Relaxed surfaces of BCuAg7Al7Te16 (P2)

Miller indices refer to the conventional cell with roughly a = 8.8 Å, b = 11.9 Å, c = 8.8 Å, beta = 89.9°. A slab's termination, or an adsorbate's site, needn't be the most stable one. Unless it was free, the lattice is the bulk crystal's, which may come from another functional.

A (100) slab (14 Ag, 14 Al, 2 B, 2 Cu and 32 Te atoms), relaxed in r2SCAN with the first 32 atoms held:
64
Lattice="8.8398 0 0 0 12.1359 0 0 0 30.1762" pbc="T T F"
Te 2.362 4.488 11.606
Ag 4.493 0.094 11.734
Ag 0.073 5.996 11.734
Al 4.493 6.091 11.734
Te 6.753 10.578 11.665
Al 0.073 11.986 11.734
Te 2.233 10.578 11.803
Te 6.624 4.488 11.861
Ag 2.272 2.91 13.904
Te 4.35 7.686 13.891
Al 6.617 2.957 14.034
Te 0.09 7.521 14.024
Al 2.118 9.144 13.993
Te 8.825 1.294 14.13
Te 4.576 1.444 14.074
Ag 6.709 9.185 14.086
Te 2.132 10.868 16.047
Te 6.799 4.519 16.129
Cu 4.517 0.057 16.157
Te 2.235 4.519 16.185
Al 0.097 6.013 16.157
Ag 4.517 6.089 16.157
B 0.097 11.992 16.157
Te 6.903 10.868 16.267
Te 0.209 1.294 18.184
Te 4.459 1.444 18.24
Ag 2.325 9.185 18.228
Al 2.418 2.957 18.28
Te 0.105 7.521 18.29
Al 6.917 9.144 18.321
Ag 6.763 2.91 18.41
Te 4.684 7.686 18.423
Te 6.813 4.477 6.617
Te 1.755 10.907 6.997
Te 2.134 4.315 7.262
Te 6.94 10.883 7.56
Ag 4.61 5.479 7.864
Al 8.718 5.451 7.917
B 0.077 11.704 8.078
Cu 3.636 11.983 8.093
Ag 6.785 3.499 9.181
Ag 2.423 9.428 9.258
Te 4.658 1.604 9.425
Al 2.481 2.933 9.447
Te 0.169 7.551 9.406
Te 0.168 1.366 9.528
Te 4.63 7.659 9.546
Al 6.883 9.095 9.488
Te 2.36 4.602 20.356
Al 4.586 6.025 20.504
Te 6.774 10.623 20.471
Al 0.185 11.926 20.483
Te 6.826 4.624 20.626
Te 2.441 10.609 20.681
Ag 4.65 0.587 20.857
Ag 0.239 6.489 20.952
Al 6.56 2.452 22.025
Ag 2.645 2.536 22.114
Al 2.133 8.485 22.155
Ag 6.87 8.51 22.211
Te 0.069 1.414 22.498
Te 4.391 7.321 22.76
Te 4.737 1.482 23.46
Te 0.22 7.552 23.485

A (100) slab (14 Ag, 14 Al, 2 B, 2 Cu and 32 Te atoms), relaxed in r2SCAN with the first 32 atoms held:
64
Lattice="8.8398 0 0 0 12.1359 0 0 0 30.0628" pbc="T T F"
Te 0.161 1.294 11.493
Te 4.41 1.444 11.548
Ag 2.276 9.185 11.537
Al 2.369 2.957 11.588
Te 0.056 7.521 11.599
Al 6.868 9.144 11.629
Ag 6.714 2.91 11.718
Te 4.636 7.686 11.731
Te 2.362 4.488 13.761
Te 6.753 10.578 13.82
Ag 4.493 0.094 13.889
Ag 0.073 5.996 13.889
Al 4.493 6.091 13.889
Al 0.073 11.986 13.889
Te 6.624 4.488 14.016
Te 2.233 10.578 13.958
Te 4.35 7.686 16.047
Ag 2.272 2.91 16.059
Al 2.118 9.144 16.148
Te 4.576 1.444 16.229
Al 6.617 2.957 16.19
Te 0.09 7.521 16.179
Ag 6.709 9.185 16.241
Te 8.825 1.294 16.285
Te 2.132 10.868 18.202
Cu 4.517 0.057 18.312
Te 2.235 4.519 18.34
Te 6.799 4.519 18.284
Al 0.097 6.013 18.312
Ag 4.517 6.089 18.312
B 0.097 11.992 18.312
Te 6.903 10.868 18.423
Te 4.624 1.376 6.729
Te 4.259 7.95 6.845
Te 0.069 7.402 7.244
Te 8.734 1.116 7.722
Ag 2.382 2.378 7.896
Ag 6.609 8.796 7.927
Al 2.16 8.743 7.983
Al 6.439 2.319 8.232
Cu 4.542 0.715 9.148
Ag 4.269 6.502 9.173
Te 6.505 4.636 9.429
Al 8.785 5.97 9.439
Te 2.131 10.937 9.404
Te 2.187 4.592 9.525
B 0.061 11.96 9.563
Te 6.872 10.893 9.661
Te 0.12 1.279 20.177
Te 4.536 1.548 20.376
Al 2.358 2.885 20.41
Te 0.103 7.576 20.417
Te 4.494 7.826 20.521
Al 6.847 9.132 20.498
Ag 2.172 9.605 20.75
Ag 6.35 3.595 20.906
Al 0.389 11.405 21.942
Al 4.512 5.621 21.981
Ag 8.618 5.467 22.125
Ag 4.519 11.671 22.169
Te 2.28 4.36 22.589
Te 6.965 10.432 22.753
Te 2.312 10.622 23.335
Te 6.387 4.711 23.41

A (121) slab (21 Ag, 21 Al, 3 B, 3 Cu and 48 Te atoms), relaxed in r2SCAN with the first 32 atoms held:
96
Lattice="12.4718 0 0 -0.0098 17.4513 0 0 0 25.6783" pbc="T T F"
Ag 12.371 8.307 11.611
Te 7.867 10.513 11.56
Ag 0.005 3.868 11.669
Te 7.753 5.796 11.698
Ag 6.342 8.171 11.743
Te 1.508 10.564 11.741
Al 6.236 12.643 11.72
B 6.241 4.033 11.839
Te 1.647 6.134 11.775
Al 0 12.698 11.776
Te 1.487 14.84 11.781
Te 7.648 14.909 11.758
Al 0.13 17.081 11.786
Al 6.101 17.07 11.796
Te 1.607 1.701 11.887
Te 7.6 1.95 11.855
Te 4.729 3.834 13.596
Al 3.282 6.08 13.822
Cu 3.125 1.641 13.875
Te 10.835 3.9 13.937
Te 10.846 8.048 13.946
Ag 9.356 10.391 13.901
Te 10.985 12.632 13.918
Te 4.634 17.103 13.871
Al 9.361 1.785 14.024
Al 9.2 5.948 13.95
Te 4.733 8.227 14.003
Ag 3.12 10.457 13.968
Te 4.824 12.607 13.985
Ag 3.13 14.823 14.037
Ag 9.341 14.888 13.974
Te 11.113 17.063 14.118
Te 7.877 15.206 6.698
Te 1.726 15.472 6.821
Te 7.899 6.156 6.909
Te 7.763 1.934 7.069
Te 8.27 10.697 7.061
Te 1.557 2.212 7.273
Te 1.145 10.054 7.699
Te 1.346 6.365 7.839
Ag 6.906 8.507 7.876
Ag 6.859 12.909 7.886
Al 6.903 17.111 7.994
Ag 0.305 13.603 8.102
Al 0.631 17.355 8.102
Al 7.074 4.182 8.18
B 0.215 8.254 8.529
Al 0.371 4.024 8.694
Cu 8.875 5.906 9.261
Al 9.386 10.584 9.336
Ag 2.791 14.804 9.311
Ag 8.781 14.877 9.25
Te 10.695 8.14 9.4
Ag 9.161 1.581 9.477
Te 4.676 8.439 9.505
Te 4.602 12.616 9.535
Te 4.812 17.018 9.522
Ag 3.128 1.786 9.579
Al 2.985 10.474 9.584
Te 11.039 16.968 9.649
Te 10.563 3.993 9.653
Te 10.81 12.785 9.724
Al 3.272 6.313 9.78
Te 4.987 4.05 9.857
Te 1.433 1.529 15.877
Te 1.566 5.882 15.87
Te 1.34 10.336 16.04
Te 1.235 14.984 16.025
B 0.131 17.057 16.002
Ag 5.965 3.831 16.126
Te 7.726 6.036 16.082
Al 12.439 8.045 16.148
Te 7.893 1.616 16.151
Te 7.759 10.357 16.177
Al 12.249 12.444 16.226
Al 6.387 12.58 16.158
Al 6.186 8.225 16.279
Te 7.855 14.707 16.298
Ag 5.977 16.693 16.269
Ag 12.036 3.734 16.508
Al 3.699 14.982 16.958
Cu 10.055 14.801 17.494
Al 3.4 1.566 17.583
Al 10.104 1.826 17.555
Ag 3.685 5.967 17.619
Ag 3.582 10.198 17.59
Ag 9.927 5.835 17.729
Ag 10.081 10.331 17.727
Te 11.35 16.978 17.868
Te 4.545 12.791 18.016
Te 11.365 8.029 18.435
Te 4.598 3.541 18.506
Te 5.024 8.138 18.537
Te 11.148 12.76 18.457
Te 4.372 16.872 18.573
Te 10.912 3.645 19.042

A (11-1) slab (14 Ag, 14 Al, 2 B, 2 Cu and 32 Te atoms), relaxed in r2SCAN with the first 22 atoms held:
64
Lattice="12.5406 0 0 -6.2655 13.6443 0 0 0 25.4842" pbc="T T F"
Ag 3.133 3.953 11.296
Ag 9.403 4.036 11.338
Ag 6.27 10.711 11.262
B 0 10.922 11.371
Te 1.416 1.853 11.889
Te -1.51 9.023 11.922
Te 7.776 1.943 12.075
Te 4.56 8.778 12.069
Ag -3.04 13.467 12.562
Ag 6.314 6.787 12.738
Ag 3.04 13.372 12.747
Ag -0.048 6.775 12.76
Te 1.364 11.23 13.231
Te -1.605 4.599 13.544
Te 4.73 4.605 13.463
Te -4.717 11.429 13.479
Al -0.005 2.526 14.068
Al 6.265 2.596 14.104
Cu 3.133 9.318 14.053
Al -3.138 9.503 14.147
Te 11.115 0.363 14.789
Te 4.755 0.566 14.754
Te 1.372 0.614 7.776
Te 7.827 0.694 7.889
Te -1.551 7.55 7.858
Te 4.29 7.302 8.141
Ag 5.875 9.301 8.807
Te 10.821 3.346 8.974
Te -4.346 10.511 9.003
Ag 3.068 2.122 9.118
Te 5.268 3.605 9.12
Al -0.589 5.62 9.161
Cu -3.402 12.868 9.283
Al 2.55 12.593 9.398
Te 1.218 10.279 9.505
Al -0.083 1.428 9.733
Al -3.052 8.453 9.779
Al 6.418 1.339 9.972
Al 2.896 8.255 10.142
Al 5.515 6.083 10.175
Te 4.766 12.929 10.54
Te 1.485 6.053 10.621
Te 8.079 6.339 10.568
Te -1.257 12.761 10.614
Te 1.649 7.373 14.89
Te 7.848 7.39 14.913
Al -0.121 12.012 15.374
Al 3.236 5.405 15.499
Al 9.369 5.049 15.724
Al 6.512 12.042 15.712
Te 1.754 3.216 16.035
B 5.929 7.895 15.996
Te 4.939 9.822 16.022
Ag 8.831 0.7 16.246
Te 7.639 3.17 16.237
Te -1.781 10.138 16.206
Ag 1.998 9.759 16.434
Ag -0.559 7.635 16.502
Ag 2.711 0.527 16.568
Ag -0.151 4.698 17.113
Te 5.053 6.291 17.194
Te 1.388 12.206 17.427
Te -2.272 6.002 17.926
Te -5.076 12.518 17.956

A (12-1) slab (21 Ag, 21 Al, 3 B, 3 Cu and 48 Te atoms), relaxed in r2SCAN with the first 32 atoms held:
96
Lattice="12.5406 0 0 0.0097 17.4019 0 0 0 25.6301" pbc="T T F"
Te 1.374 17.201 11.549
Ag 9.501 2.133 11.628
Te 7.691 4.271 11.637
Ag 9.408 6.451 11.744
Te 7.81 8.715 11.733
Te 1.605 8.79 11.703
Al 3.133 10.965 11.722
Cu 3.142 15.127 11.719
Ag 3.04 1.984 11.773
Te 1.51 4.298 11.842
Ag 3.138 6.517 11.811
Te 1.715 13.073 11.783
Te 7.833 17.311 11.848
Al 9.417 10.775 11.907
Al 9.413 15.272 11.867
Te 7.785 13.004 12.06
Te 4.911 14.901 13.787
Al 12.456 17.368 13.793
Te 4.849 1.935 13.911
Te 11.03 2.139 13.943
Al 6.27 4.216 13.917
Ag 12.546 12.867 13.867
Te 10.992 15.197 13.905
Al 12.541 4.27 13.974
Te 11.005 6.378 14.006
Ag 0.048 8.678 14.014
Ag 6.227 8.66 14.032
Te 10.836 10.778 14.015
Te 4.766 11.057 13.954
B 6.275 13.033 14.037
Al 6.37 17.14 14.015
Te 4.67 6.347 14.081
Te 1.527 13.355 6.738
Te 8.131 0.198 6.823
Te 1.102 8.825 7.223
Te 7.494 8.861 7.191
Te 7.99 13.329 7.205
Te 7.881 4.177 7.398
Te 1.553 4.176 7.507
Ag 2.517 11.059 7.938
Te 1.249 17.312 7.913
Ag 8.833 6.669 8.013
Al 8.927 15.517 7.955
Cu 9.118 2.108 8.098
Ag 2.6 6.749 8.065
Ag 8.884 10.954 8.197
Al 2.619 14.968 8.304
Al 2.631 2.114 8.555
Ag 6.687 17.197 9.099
Ag 0.596 13.069 9.292
Al 6.303 4.401 9.376
Te 11.178 1.966 9.537
Al 0.022 8.725 9.519
Al 6.355 8.737 9.455
Ag 6.466 13.03 9.481
Te 4.928 2.079 9.593
Al 0.05 4.276 9.648
Te 11.12 6.458 9.57
Te 4.838 6.554 9.612
Te 4.715 10.84 9.644
Te 4.713 15.251 9.683
Te 11.028 15.477 9.682
B 12.423 0.031 9.786
Te 11.055 10.949 9.851
Te 7.52 12.876 15.889
Te 1.52 17.094 15.91
Te 1.693 4.023 16.011
Te 7.881 4.298 16.102
Al 9.419 6.496 16.115
Te 1.639 12.843 16.145
Ag 9.163 15.139 16.079
Te 7.68 0.061 16.247
Te 1.646 8.438 16.233
Te 8.056 8.679 16.189
Al 3.161 10.764 16.172
Ag 3.537 14.975 16.191
Al 3.25 6.124 16.326
Cu 9.852 10.509 16.293
Ag 3.639 1.868 16.408
Ag 9.767 2.218 16.447
Al 11.719 12.285 16.738
Al 5.406 13.199 17.383
B 12.332 8.375 17.461
Al 11.977 16.755 17.468
Ag 5.787 8.412 17.639
Al 5.558 0.059 17.742
Ag 12.044 3.693 17.682
Ag 5.692 4.188 17.796
Te 11.295 6.533 18.095
Te 10.93 14.431 18.14
Te 11.407 10.175 18.337
Te 4.562 10.93 18.335
Te 4.274 6.401 18.625
Te 11.024 1.338 18.745
Te 4.644 15.235 18.763
Te 4.551 1.97 18.986
